Relaxed surfaces of Fe3O8 (R-3m)

Miller indices refer to the conventional cell with roughly a = 6.7 Å, c = 9.5 Å. A slab's termination, or an adsorbate's site, needn't be the most stable one. Unless it was free, the lattice is the bulk crystal's, which may come from another functional.

A (01-15) slab (18 Fe and 48 O atoms, net moment 31.7 μB), relaxed in r2SCAN with the first 26 atoms held:
66
Lattice="6.5799 0 0 3.2619 10.0061 0 0 0 24.7381" pbc="T T F"
O 6.571 8.769 10.457
O 1.299 2.428 10.604
O 5.281 2.433 10.599
Fe 6.564 6.867 10.788
O 1.987 1.3 10.972
O 4.585 1.295 10.977
O 6.556 4.966 11.119
Fe 1.638 4.153 11.672
Fe 4.928 4.153 11.672
O 3.962 9.159 11.667
O 9.155 9.154 11.676
O 3.299 3.341 12.224
O 5.27 7.011 12.366
O 7.869 7.006 12.372
Fe 3.291 1.439 12.555
O 1.976 5.878 12.739
O 4.574 5.874 12.744
O 6.546 9.544 12.886
O 5.883 3.726 13.443
O 7.269 3.731 13.434
Fe 4.917 8.732 13.439
Fe 8.207 8.732 13.439
O 3.288 7.919 13.991
O 1.998 1.583 14.134
O 4.596 1.578 14.139
Fe 3.281 6.018 14.323
O 4.608 3.128 7.335
O 5.564 2.224 7.409
O 3.195 5.43 7.457
O 1.586 2.619 8.032
Fe 1.747 4.367 8.064
Fe 4.858 4.776 8.108
O 6.595 4.811 8.084
O 2.688 0.28 8.224
O 3.923 0.484 8.35
O 8.348 8.139 8.686
O 4.597 7.92 8.764
Fe 3.034 6.719 8.861
Fe 6.709 2.109 8.958
O 7.688 6.916 9.101
O 6.562 0.278 9.274
O 4.938 6.654 9.422
O 3.951 4.354 9.869
O 2.631 4.958 9.95
Fe 8.171 9.64 9.948
Fe 4.885 9.541 9.957
O 5.577 0.579 14.144
O 3.264 4.106 14.688
O 1.548 0.418 14.82
O 5.974 7.934 15.009
O 7.331 8.348 15.119
Fe 1.631 3.286 15.173
Fe 4.955 3.335 15.237
O 6.599 2.463 15.828
O 8.392 6.097 15.842
Fe 6.528 0.595 15.901
O 4.421 6.037 16.073
O 5.3 4.963 16.184
O 7.858 4.995 16.246
Fe 5.08 7.761 16.712
O 3.508 8.79 16.668
O 5.079 0.474 16.837
O 2.52 2.531 16.821
O 3.779 2.647 16.931
Fe 8.1 8.646 16.885
O 6.566 8.121 17.628

A (10-14) slab (15 Fe and 40 O atoms, net moment 27.5 μB), relaxed in r2SCAN with the first 22 atoms held:
55
Lattice="6.5973 0 0 0 8.1999 0 0 0 25.2354" pbc="T T F"
O 1.994 4.362 11.252
O 4.604 4.362 11.252
O 0 0.703 11.372
Fe 1.649 7.907 11.482
Fe 4.948 7.907 11.482
O 3.299 6.91 11.593
O 1.305 3.251 11.713
O 5.292 3.251 11.713
O 2.613 1.171 12.558
O 3.984 1.171 12.558
Fe 3.299 5.271 12.558
O 1.305 7.291 13.403
O 5.292 7.291 13.403
O 3.299 3.631 13.522
Fe 1.649 2.635 13.633
Fe 4.948 2.635 13.633
O 0 1.639 13.744
O 1.994 6.179 13.864
O 4.604 6.179 13.864
Fe 0 -0.001 14.709
O 0.685 4.099 14.709
O 5.912 4.099 14.709
O 0 2.045 6.782
O 3.299 1.071 7.235
Fe 1.696 2.176 7.452
Fe 4.901 2.176 7.452
O 2.562 3.889 7.831
O 4.036 3.889 7.831
Fe 3.299 7.859 8.49
O 3.299 6.101 9.005
O 1.551 1.75 9.327
O 5.046 1.75 9.327
O 0 3.984 9.273
Fe 1.678 4.973 9.442
Fe 4.919 4.973 9.442
O 1.883 0.376 9.538
O 4.714 0.376 9.538
O 0.708 6.47 10.275
O 5.889 6.47 10.275
Fe 0 2.372 10.495
O 2.045 1.884 15.453
O 4.552 1.884 15.453
O 3.299 4.569 15.847
Fe 1.633 5.587 15.797
Fe 4.965 5.587 15.797
O 0 6.569 15.794
O 1.393 0.788 15.913
O 5.204 0.788 15.913
Fe 3.299 2.878 16.568
O 2.646 6.878 16.808
O 3.952 6.878 16.808
O 1.273 4.435 17.577
O 5.324 4.435 17.577
O 1.932 3.359 17.824
O 4.665 3.359 17.824

A (01-12) slab (18 Fe and 48 O atoms, net moment 32.4 μB), relaxed in r2SCAN with the first 28 atoms held:
66
Lattice="6.5799 0 0 -0.0213 9.8149 0 0 0 24.9602" pbc="T T F"
O 0.7 0.481 10.673
O 5.894 0.479 10.684
Fe 3.291 2.934 10.678
O 0.689 5.388 10.673
O 5.883 5.387 10.684
Fe 3.281 7.841 10.678
O 3.284 1.279 11.672
O 3.273 6.187 11.672
O 1.998 3.637 12.099
O 4.596 3.634 12.106
O 1.987 8.544 12.099
O 4.586 8.541 12.106
Fe 1.655 0.72 12.48
Fe 4.945 0.72 12.48
Fe 1.645 5.628 12.48
Fe 4.934 5.628 12.48
O 1.302 2.711 12.861
O 5.283 2.714 12.854
O 1.291 7.619 12.861
O 5.273 7.621 12.854
O 0.026 0.161 13.288
O 0.016 5.068 13.288
O 2.61 0.959 14.287
O 3.997 0.961 14.277
Fe 0.008 3.414 14.282
O 2.6 5.867 14.287
O 3.986 5.868 14.277
Fe -0.002 8.321 14.282
O 2.625 0.413 7.113
O 3.912 0.382 7.079
O 6.548 0.79 8.043
Fe 0.229 2.649 7.984
O 2.068 3.221 7.974
O 0.039 4.832 8.084
O 5.189 8.01 8.329
O 5.028 3.093 8.437
O 1.221 7.968 8.563
Fe 4.904 0.229 8.842
Fe 1.572 0.005 8.875
Fe 1.648 5.133 8.961
Fe 5.02 5.088 8.994
O 2.131 7.047 9.081
O 4.37 2.136 9.243
O 1.747 2.529 9.238
O 4.729 7.15 9.217
O 3.287 9.426 9.65
O 3.36 4.641 9.683
O 0.001 1.796 15.357
O 6.518 6.675 15.354
O 1.297 4.012 15.726
O 5.128 4.062 15.7
O 1.464 8.94 15.717
O 5.496 9.197 15.707
Fe 4.902 1.244 15.957
Fe 1.54 5.925 16.033
Fe 1.719 1.256 16.084
Fe 4.821 6.244 16.095
O 4.565 8.242 16.114
O 4.63 3.171 16.535
O 1.956 3.116 16.558
O 3.435 0.678 16.947
O 3.041 6.658 16.899
Fe 2.93 8.621 16.994
O 1.075 9.331 17.088
O 5.734 5.843 17.817
O 0.444 5.755 17.852

A (01-12) slab (18 Fe and 48 O atoms, net moment 29.5 μB), relaxed in r2SCAN with the first 28 atoms held:
66
Lattice="8.1999 0 0 -2.343 7.8758 0 0 0 24.9602" pbc="T T F"
Fe 4.393 0.381 10.678
O 7.937 0.795 10.684
O 3.777 3.904 10.673
Fe -0.879 4.318 10.678
O 2.665 4.733 10.684
O -1.494 7.842 10.673
O 6.325 2.997 11.672
O 1.053 6.935 11.672
O 5.857 0.16 12.106
O 3.777 1.718 12.099
O 0.585 4.098 12.106
O -1.494 5.656 12.099
Fe 7.321 1.555 12.48
Fe 4.685 3.524 12.48
Fe 2.05 5.493 12.48
Fe -0.586 7.462 12.48
O 2.665 1.393 12.861
O 0.585 2.95 12.854
O 5.594 5.331 12.861
O 3.514 6.888 12.854
O 0.117 0.113 13.288
O 3.046 4.051 13.288
O 6.705 2.316 14.277
Fe 2.05 2.73 14.282
O 5.594 3.144 14.287
O 1.434 6.254 14.277
Fe 4.978 6.668 14.282
O 0.322 7.082 14.287
O 5.397 2.606 7.084
O 6.55 2.036 7.201
O 6.284 5.078 7.998
O 3.504 4.697 8.078
Fe 4.772 6.067 8.07
O 5.863 7.614 8.133
O 3.455 7.321 8.249
O 2.977 1.872 8.441
O 0.863 3.413 8.377
Fe 4.376 3.103 8.835
Fe 7.001 1.104 8.869
Fe 1.846 5.048 8.969
Fe -0.754 7.2 9.031
O 2.349 6.951 9.058
O 5.944 4.387 9.211
O 2.819 0.84 9.331
O 0.026 2.937 9.281
O 0.139 5.64 9.601
O 5.398 1.639 9.665
O 3.973 5.409 15.295
O 1.032 1.408 15.359
O -1.649 6.209 15.629
O 3.427 2.661 15.75
O 1.145 4.111 15.679
O 7.022 0.097 15.903
Fe -0.418 7.724 15.929
Fe 7.525 2.001 15.991
Fe 4.995 3.945 16.125
Fe 2.37 5.945 16.091
O 6.393 5.176 16.519
O 0.308 3.635 16.583
O 3.573 7.603 16.711
O 1.165 7.31 16.828
Fe 4.599 0.981 16.89
O 5.867 2.351 16.882
O 3.087 1.97 16.963
O 2.82 5.012 17.759
O 3.973 4.442 17.876

A (01-15) slab with H added as an adsorbate (30 Fe, 1 H and 80 O atoms, net moment 51.7 μB), relaxed in r2SCAN with the first 59 atoms held:
111
Lattice="6.5799 0 0 -0.0562 20.0123 0 0 0 22.9762" pbc="T T F"
O 5.896 18.932 5.82
O 0.027 8.642 5.923
O 2.876 19.077 6.002
Fe 1.013 18.785 6.29
Fe 4.459 18.02 6.391
O 3.228 8.863 6.54
O 5.201 16.336 6.528
O 4.619 6.55 6.634
O 1.908 6.588 6.567
Fe 1.585 8.297 6.617
Fe 4.994 8.316 6.699
O 5.991 4.127 6.828
O 3.919 13.991 6.824
O 2.65 14.103 6.849
O 0.676 4.129 6.869
O 1.077 17.119 6.925
O 1.854 1.628 7.281
O 4.623 1.709 7.382
Fe 3.189 0.277 7.469
O 5.318 11.682 7.457
O 1.072 0.439 7.638
Fe 3.289 5.931 7.571
O 1.248 11.689 7.614
Fe 6.527 15.987 7.619
O 3.242 4.055 7.815
O 4.727 10.597 7.792
O -0.038 14.125 7.831
O 1.855 10.596 7.993
O 5 0.512 8.099
O 3.963 18.129 8.403
Fe 1.617 3.307 8.462
Fe 4.9 3.311 8.487
O 0.696 8.413 8.512
O 5.87 8.471 8.54
Fe 1.605 13.323 8.495
Fe 4.901 13.368 8.476
O 2.769 18.847 8.749
O 0.016 2.491 9.023
O 3.278 12.497 9.023
O 1.987 6.162 9.166
O 4.586 6.157 9.171
O 1.267 16.163 9.171
O 5.249 16.168 9.166
Fe 0.008 0.59 9.354
Fe 3.27 10.596 9.354
O 1.291 5.024 9.543
O 5.273 5.029 9.538
O 1.955 15.035 9.538
O 4.553 15.03 9.543
O 3.263 8.694 9.686
O 6.525 18.7 9.686
O 2.6 2.876 10.243
O 3.986 2.881 10.234
Fe 1.634 7.882 10.238
Fe 4.924 7.882 10.238
O 0.668 12.887 10.234
O 5.862 12.882 10.243
Fe 1.606 17.888 10.238
Fe 4.896 17.888 10.238
O 1.485 0.741 10.646
O 0.001 7.112 10.939
O 4.616 10.75 10.872
O 3.253 17.095 10.893
O 2.101 10.703 11.046
O 4.322 19.692 11.029
O 5.411 0.659 11.086
Fe 0.049 5.169 11.128
O 1.118 9.716 11.062
Fe 3.321 15.161 11.089
O 5.304 9.625 11.198
O 1.695 19.612 11.384
O 6.554 3.248 11.461
O 3.261 13.224 11.476
O 0.396 16.938 11.701
Fe 1.628 2.426 11.945
O 2.569 7.345 11.929
O 3.982 7.297 11.912
Fe 4.926 2.378 11.967
Fe 1.658 12.427 11.989
Fe 4.966 12.445 11.985
O 5.8 17.681 12.064
O 4.861 15.243 12.392
O 1.431 5.132 12.542
O 3.283 1.646 12.608
O 0.048 11.685 12.635
O 5.143 5.154 12.671
Fe 0.007 9.785 12.745
Fe 3.206 19.784 12.707
O 2.193 15.306 12.781
O 1.994 4.012 12.911
O 4.524 4.081 12.993
Fe 0.112 15.45 12.96
O 5.243 14.042 13.109
O 1.449 14.109 13.19
O 0.63 1.471 13.433
O 2.211 18.563 13.492
O 5.956 1.795 13.627
Fe 4.886 7.435 13.739
O 1.39 9.174 13.716
O 5.281 9.209 13.724
O 3.858 11.595 13.672
O 2.604 11.673 13.679
Fe 1.696 7.451 13.812
H 5.335 0.253 13.996
O 0.063 6.893 14.017
O 4.707 19.47 13.959
Fe 2.246 16.927 14.145
Fe 5.376 17.679 14.075
O 3.265 7.152 14.515
O 0.37 16.644 14.45
O 3.939 16.811 14.681

A (01-15) slab with S added as an adsorbate (30 Fe, 80 O and 1 S atoms, net moment 51.1 μB), relaxed in r2SCAN with the first 59 atoms held:
111
Lattice="6.5799 0 0 -0.0562 20.0123 0 0 0 22.9762" pbc="T T F"
O 5.896 18.932 5.82
O 0.027 8.642 5.923
O 2.876 19.077 6.002
Fe 1.013 18.785 6.29
Fe 4.459 18.02 6.391
O 3.228 8.863 6.54
O 5.201 16.336 6.528
O 4.619 6.55 6.634
O 1.908 6.588 6.567
Fe 1.585 8.297 6.617
Fe 4.994 8.316 6.699
O 5.991 4.127 6.828
O 3.919 13.991 6.824
O 2.65 14.103 6.849
O 0.676 4.129 6.869
O 1.077 17.119 6.925
O 1.854 1.628 7.281
O 4.623 1.709 7.382
Fe 3.189 0.277 7.469
O 5.318 11.682 7.457
O 1.072 0.439 7.638
Fe 3.289 5.931 7.571
O 1.248 11.689 7.614
Fe 6.527 15.987 7.619
O 3.242 4.055 7.815
O 4.727 10.597 7.792
O -0.038 14.125 7.831
O 1.855 10.596 7.993
O 5 0.512 8.099
O 3.963 18.129 8.403
Fe 1.617 3.307 8.462
Fe 4.9 3.311 8.487
O 0.696 8.413 8.512
O 5.87 8.471 8.54
Fe 1.605 13.323 8.495
Fe 4.901 13.368 8.476
O 2.769 18.847 8.749
O 0.016 2.491 9.023
O 3.278 12.497 9.023
O 1.987 6.162 9.166
O 4.586 6.157 9.171
O 1.267 16.163 9.171
O 5.249 16.168 9.166
Fe 0.008 0.59 9.354
Fe 3.27 10.596 9.354
O 1.291 5.024 9.543
O 5.273 5.029 9.538
O 1.955 15.035 9.538
O 4.553 15.03 9.543
O 3.263 8.694 9.686
O 6.525 18.7 9.686
O 2.6 2.876 10.243
O 3.986 2.881 10.234
Fe 1.634 7.882 10.238
Fe 4.924 7.882 10.238
O 0.668 12.887 10.234
O 5.862 12.882 10.243
Fe 1.606 17.888 10.238
Fe 4.896 17.888 10.238
O 1.456 0.752 10.679
O 0.001 7.116 10.942
O 4.62 10.748 10.868
O 3.256 17.099 10.906
O 2.103 10.696 11.046
O 4.316 19.696 11.043
O 5.395 0.671 11.099
Fe 0.053 5.173 11.122
O 1.116 9.713 11.058
Fe 3.33 15.154 11.079
O 5.301 9.621 11.2
O 1.646 19.6 11.416
O 6.542 3.255 11.453
O 3.272 13.21 11.47
O 0.434 16.966 11.723
Fe 1.617 2.436 11.936
O 2.57 7.346 11.927
O 3.981 7.296 11.908
Fe 4.909 2.391 11.975
Fe 1.665 12.416 11.984
Fe 4.972 12.435 11.982
O 5.831 17.692 12.095
O 4.89 15.232 12.36
O 1.416 5.142 12.535
O 3.255 1.673 12.617
O 0.053 11.677 12.634
O 5.14 5.173 12.68
Fe 0.007 9.778 12.746
Fe 3.156 19.807 12.673
O 2.219 15.286 12.759
O 1.988 4.018 12.895
Fe 0.141 15.432 12.916
O 4.498 4.112 12.982
O 5.264 14.036 13.089
O 1.473 14.093 13.172
O 0.571 1.623 13.551
O 2.258 18.646 13.645
O 5.915 1.945 13.679
Fe 4.888 7.421 13.74
O 1.391 9.162 13.713
O 5.28 9.193 13.721
O 3.866 11.591 13.675
O 2.612 11.659 13.678
Fe 1.695 7.438 13.812
O 4.829 19.554 13.769
O 0.062 6.885 14.041
Fe 2.282 16.932 14.114
Fe 5.448 17.581 14.177
O 0.444 16.548 14.449
O 3.266 7.136 14.511
O 3.961 16.744 14.678
S 5.139 19.59 15.333

A (01-15) slab with N added as an adsorbate (30 Fe, 1 N and 80 O atoms, net moment 53.5 μB), relaxed in r2SCAN with the first 59 atoms held:
111
Lattice="6.5799 0 0 -0.0562 20.0123 0 0 0 22.9762" pbc="T T F"
O 5.896 18.932 5.82
O 0.027 8.642 5.923
O 2.876 19.077 6.002
Fe 1.013 18.785 6.29
Fe 4.459 18.02 6.391
O 3.228 8.863 6.54
O 5.201 16.336 6.528
O 4.619 6.55 6.634
O 1.908 6.588 6.567
Fe 1.585 8.297 6.617
Fe 4.994 8.316 6.699
O 5.991 4.127 6.828
O 3.919 13.991 6.824
O 2.65 14.103 6.849
O 0.676 4.129 6.869
O 1.077 17.119 6.925
O 1.854 1.628 7.281
O 4.623 1.709 7.382
Fe 3.189 0.277 7.469
O 5.318 11.682 7.457
O 1.072 0.439 7.638
Fe 3.289 5.931 7.571
O 1.248 11.689 7.614
Fe 6.527 15.987 7.619
O 3.242 4.055 7.815
O 4.727 10.597 7.792
O -0.038 14.125 7.831
O 1.855 10.596 7.993
O 5 0.512 8.099
O 3.963 18.129 8.403
Fe 1.617 3.307 8.462
Fe 4.9 3.311 8.487
O 0.696 8.413 8.512
O 5.87 8.471 8.54
Fe 1.605 13.323 8.495
Fe 4.901 13.368 8.476
O 2.769 18.847 8.749
O 0.016 2.491 9.023
O 3.278 12.497 9.023
O 1.987 6.162 9.166
O 4.586 6.157 9.171
O 1.267 16.163 9.171
O 5.249 16.168 9.166
Fe 0.008 0.59 9.354
Fe 3.27 10.596 9.354
O 1.291 5.024 9.543
O 5.273 5.029 9.538
O 1.955 15.035 9.538
O 4.553 15.03 9.543
O 3.263 8.694 9.686
O 6.525 18.7 9.686
O 2.6 2.876 10.243
O 3.986 2.881 10.234
Fe 1.634 7.882 10.238
Fe 4.924 7.882 10.238
O 0.668 12.887 10.234
O 5.862 12.882 10.243
Fe 1.606 17.888 10.238
Fe 4.896 17.888 10.238
O 1.486 0.699 10.704
O 0.005 7.109 10.928
O 4.581 10.777 10.908
O 3.274 17.145 10.908
O 2.084 10.762 11.043
O 4.284 19.697 10.981
O 5.387 0.631 11.077
O 1.134 9.759 11.087
Fe 3.242 15.216 11.139
Fe 0.087 5.145 11.165
O 5.332 9.681 11.178
O -0.004 3.16 11.465
O 3.21 13.3 11.487
O 1.658 19.549 11.468
O 0.529 16.906 11.626
Fe 1.613 2.315 11.943
O 2.56 7.338 11.944
O 3.986 7.334 11.932
Fe 4.921 2.32 11.995
Fe 4.927 12.536 12.023
Fe 1.595 12.572 12.034
O 5.964 17.709 11.986
O 4.708 15.369 12.49
O 3.25 1.581 12.608
O 1.417 5.009 12.592
O 5.12 5.077 12.634
Fe 0.008 9.869 12.74
O 0.009 11.777 12.651
Fe 3.304 19.694 12.746
O 1.959 3.865 12.949
O 2.283 15.377 12.94
O 4.549 3.998 13.004
O 1.193 14.421 12.972
Fe 6.428 15.786 13.132
O 5.152 14.165 13.164
O 0.358 1 13.302
Fe 0.02 18.906 13.453
O 5.845 1.722 13.56
O 4.831 19.231 13.647
Fe 4.876 7.553 13.734
O 1.386 9.264 13.727
O 5.279 9.327 13.73
O 3.792 11.727 13.669
O 2.536 11.876 13.694
O 2.032 18.759 13.722
Fe 1.698 7.543 13.803
O 0.056 6.971 13.921
Fe 2.151 16.968 14.294
O 0.281 17.048 14.432
O 3.26 7.265 14.524
N 3.223 16.681 15.614
O 3.829 16.645 16.599

A (01-15) slab with N added as an adsorbate (30 Fe, 1 N and 80 O atoms, net moment 51.4 μB), relaxed in r2SCAN with the first 59 atoms held:
111
Lattice="6.5799 0 0 -0.0562 20.0123 0 0 0 22.9762" pbc="T T F"
O 5.896 18.932 5.82
O 0.027 8.642 5.923
O 2.876 19.077 6.002
Fe 1.013 18.785 6.29
Fe 4.459 18.02 6.391
O 3.228 8.863 6.54
O 5.201 16.336 6.528
O 4.619 6.55 6.634
O 1.908 6.588 6.567
Fe 1.585 8.297 6.617
Fe 4.994 8.316 6.699
O 5.991 4.127 6.828
O 3.919 13.991 6.824
O 2.65 14.103 6.849
O 0.676 4.129 6.869
O 1.077 17.119 6.925
O 1.854 1.628 7.281
O 4.623 1.709 7.382
Fe 3.189 0.277 7.469
O 5.318 11.682 7.457
O 1.072 0.439 7.638
Fe 3.289 5.931 7.571
O 1.248 11.689 7.614
Fe 6.527 15.987 7.619
O 3.242 4.055 7.815
O 4.727 10.597 7.792
O -0.038 14.125 7.831
O 1.855 10.596 7.993
O 5 0.512 8.099
O 3.963 18.129 8.403
Fe 1.617 3.307 8.462
Fe 4.9 3.311 8.487
O 0.696 8.413 8.512
O 5.87 8.471 8.54
Fe 1.605 13.323 8.495
Fe 4.901 13.368 8.476
O 2.769 18.847 8.749
O 0.016 2.491 9.023
O 3.278 12.497 9.023
O 1.987 6.162 9.166
O 4.586 6.157 9.171
O 1.267 16.163 9.171
O 5.249 16.168 9.166
Fe 0.008 0.59 9.354
Fe 3.27 10.596 9.354
O 1.291 5.024 9.543
O 5.273 5.029 9.538
O 1.955 15.035 9.538
O 4.553 15.03 9.543
O 3.263 8.694 9.686
O 6.525 18.7 9.686
O 2.6 2.876 10.243
O 3.986 2.881 10.234
Fe 1.634 7.882 10.238
Fe 4.924 7.882 10.238
O 0.668 12.887 10.234
O 5.862 12.882 10.243
Fe 1.606 17.888 10.238
Fe 4.896 17.888 10.238
O 1.406 0.775 10.682
O 0.005 7.135 10.946
O 4.593 10.736 10.904
O 3.258 17.087 10.871
O 2.101 10.695 11.047
O 5.403 0.687 11.135
Fe 0.033 5.188 11.107
O 1.125 9.71 11.058
Fe 3.348 15.148 11.083
O 4.34 19.687 11.125
O 5.334 9.626 11.163
O 1.587 19.624 11.421
O 6.532 3.279 11.453
O 3.283 13.19 11.478
O 0.43 16.966 11.722
O 2.567 7.183 11.813
Fe 4.92 2.4 11.94
O 3.943 7.421 11.923
Fe 1.65 2.558 11.979
Fe 1.657 12.406 11.977
Fe 4.989 12.424 11.979
O 5.803 17.658 12.094
O 4.908 15.226 12.377
O 4.954 5.149 12.516
O 3.26 1.726 12.608
O 0.059 11.647 12.629
Fe 3.098 19.866 12.628
O 1.217 5.256 12.732
Fe -0.002 9.718 12.737
O 2.25 15.258 12.762
O 4.467 4.055 12.921
Fe 0.177 15.429 12.921
O 1.939 4.153 13.014
O 5.3 14.019 13.076
O 1.496 14.069 13.17
O 0.544 1.618 13.542
O 2.517 18.468 13.499
O 1.306 8.926 13.612
O 5.898 1.951 13.658
Fe 1.463 7.134 13.684
O 5.231 9.271 13.721
O 2.592 11.603 13.689
O 3.838 11.611 13.739
Fe 4.686 7.522 13.803
O 6.348 6.83 14.091
Fe 2.375 16.832 14.171
Fe 5.467 17.465 14.226
O 3.053 7.021 14.431
O 4.593 0.02 14.525
O 0.528 16.502 14.468
N 5.369 19.193 14.594
O 4.02 16.641 14.83
